Relaxed structures: In0.25Al0.625Ga0.125Sb/In0.625Ga0.375As0.5625Sb0.4375 on InAs0.5625Sb0.4375(001)

Each layer is strained to the substrate's lattice, and an alloy is one quasirandom cell.

Bulk In0.25Al0.625Ga0.125Sb, strained in its (001) plane (10 Al, 2 Ga, 4 In and 16 Sb atoms), relaxed in r2SCAN+rVV10:
32
Lattice="8.8798 0 0 0 8.8798 0 0 0 12.4229" pbc="T T T"
Al 4.492 0.014 0.758
In 8.832 0.015 0.761
Al 4.479 4.428 0.755
Ga 8.831 4.423 0.755
Sb 2.206 4.44 2.173
Sb 2.307 0 2.253
Sb 6.664 4.435 2.349
Sb 6.578 8.877 2.433
In 2.229 2.242 3.902
Al 6.651 2.233 3.901
In 2.225 6.639 3.901
Ga 6.645 6.638 3.907
Sb 4.534 2.231 5.506
Sb 8.788 2.22 5.489
Sb 4.524 6.649 5.518
Sb 8.789 6.66 5.5
Al 4.484 0.011 7.011
Al 8.839 0.01 7.007
Al 4.48 4.43 7.005
Al 8.836 4.43 7.003
Sb 2.228 4.363 8.443
Sb 2.22 0.081 8.468
Sb 6.664 0.001 8.586
Sb 6.648 4.44 8.56
Al 2.236 2.238 10.07
Al 6.649 2.236 10.08
In 2.238 6.648 10.076
Al 6.647 6.644 10.077
Sb 4.455 2.221 11.627
Sb 8.872 2.308 11.561
Sb 8.79 6.57 11.633
Sb 4.537 6.661 11.7

Bulk In0.625Ga0.375As0.5625Sb0.4375, strained in its (001) plane (9 As, 6 Ga, 10 In and 7 Sb atoms), relaxed in r2SCAN+rVV10:
32
Lattice="8.8798 0 0 0 8.8798 0 0 0 11.8874" pbc="T T T"
In 4.472 4.396 0.578
In 4.38 0.04 0.674
In 8.828 4.287 0.718
In 0.07 0.127 0.811
As 2.278 0.127 2.258
Sb 2.266 4.316 2.306
Sb 6.611 0.01 2.362
Sb 6.591 4.431 2.429
In 2.316 6.796 3.737
Ga 2.35 2.077 3.759
Ga 6.527 2.179 3.867
Ga 6.543 6.705 3.872
Sb 0.029 2.112 5.165
As 4.407 2.096 5.197
As 4.501 6.785 5.293
Sb 8.806 6.776 5.276
In 4.387 4.4 6.586
Ga 4.459 0.05 6.659
In 0.092 4.41 6.748
Ga 8.854 0.046 6.806
As 2.256 0.016 7.986
As 6.622 0.125 8.087
As 2.286 4.428 8.17
Sb 6.632 4.338 8.261
In 2.319 6.711 9.51
In 2.237 2.169 9.573
In 6.564 6.818 9.613
Ga 6.636 2.077 9.652
As 4.526 2.168 10.993
As 8.79 2.158 10.997
Sb 0.033 6.687 11.136
As 4.407 6.7 11.115

A superlattice of the two layers (13 Al, 12 As, 13 Ga, 22 In and 36 Sb atoms), relaxed in r2SCAN:
96
Lattice="8.8798 0 0 0 8.8798 0 0 0 36.4684" pbc="T T T"
Al 4.471 4.437 0.714
Al 4.497 8.866 0.715
Ga 8.847 4.418 0.845
In 8.823 0.011 0.892
Sb 2.244 4.441 2.194
Sb 6.632 4.435 2.348
Sb 2.352 8.864 2.266
Sb 6.525 8.863 2.459
In 2.262 2.233 3.899
Al 6.624 2.233 3.892
In 2.252 6.633 3.916
Ga 6.624 6.626 3.915
Sb 8.789 2.215 5.444
Sb 4.54 2.228 5.522
Sb 4.528 6.642 5.543
Sb 8.79 6.654 5.474
Al 4.484 0.008 7.005
Al 8.838 0.01 6.967
Al 4.478 4.423 7.007
Al 8.836 4.42 6.964
Sb 2.212 0.08 8.435
Sb 2.218 4.355 8.413
Sb 6.658 4.433 8.529
Sb 6.672 -0.001 8.55
Al 2.234 2.234 10.03
Al 6.65 2.23 10.035
In 2.236 6.644 10.032
Al 6.651 6.644 10.028
Sb 8.869 2.306 11.502
Sb 4.458 2.217 11.576
Sb 8.786 6.572 11.576
Sb 4.542 6.661 11.643
Al 4.49 0.011 13.124
In 8.834 0.017 13.115
Al 4.489 4.428 13.115
Ga 8.818 4.423 13.103
Sb 2.198 4.44 14.49
Sb 2.301 0.001 14.608
Sb 6.672 4.433 14.711
Sb 6.585 0.002 14.782
In 2.215 2.263 16.228
In 2.203 6.62 16.226
Al 6.663 2.228 16.258
Ga 6.664 6.648 16.253
Sb 8.798 2.227 17.833
Sb 4.521 2.251 17.796
Sb 4.513 6.642 17.794
Sb 8.797 6.662 17.844
In 4.4 0.013 19.446
In 0.045 0.017 19.546
In 4.483 4.444 19.488
In 8.82 4.434 19.549
As 2.266 0.086 20.997
Sb 2.246 4.365 21.136
Sb 6.615 8.875 21.149
Sb 6.611 4.462 21.282
Ga 2.323 2.064 22.503
Ga 6.541 2.174 22.648
In 2.316 6.82 22.568
Ga 6.533 6.727 22.702
Sb 0.031 2.107 23.943
As 4.396 2.095 23.944
As 4.497 6.796 24.11
Sb 8.801 6.789 24.081
Ga 4.455 0.069 25.436
In 4.385 4.39 25.368
In 0.096 4.408 25.525
Ga 8.855 0.056 25.589
As 2.252 0.025 26.745
As 6.623 0.136 26.848
As 2.284 4.428 26.95
Sb 6.635 4.335 27.043
In 2.231 2.159 28.335
In 2.311 6.729 28.268
Ga 6.638 2.065 28.423
In 6.57 6.836 28.375
As 4.519 2.137 29.736
As 8.795 2.137 29.759
Sb 0.038 6.71 29.905
As 4.402 6.736 29.858
In 4.468 4.397 31.121
In 8.834 4.281 31.324
In 4.371 0.048 31.361
In 0.088 0.136 31.501
Sb 2.293 4.3 32.858
Sb 6.613 0.012 33.038
As 2.286 0.14 32.993
Sb 6.565 4.418 32.954
In 2.333 6.714 34.348
Ga 2.378 2.162 34.436
Ga 6.533 6.633 34.44
Ga 6.507 2.237 34.469
Sb 8.872 2.288 35.76
Sb 8.792 6.578 35.815
As 4.453 2.207 35.903
As 4.525 6.655 35.906
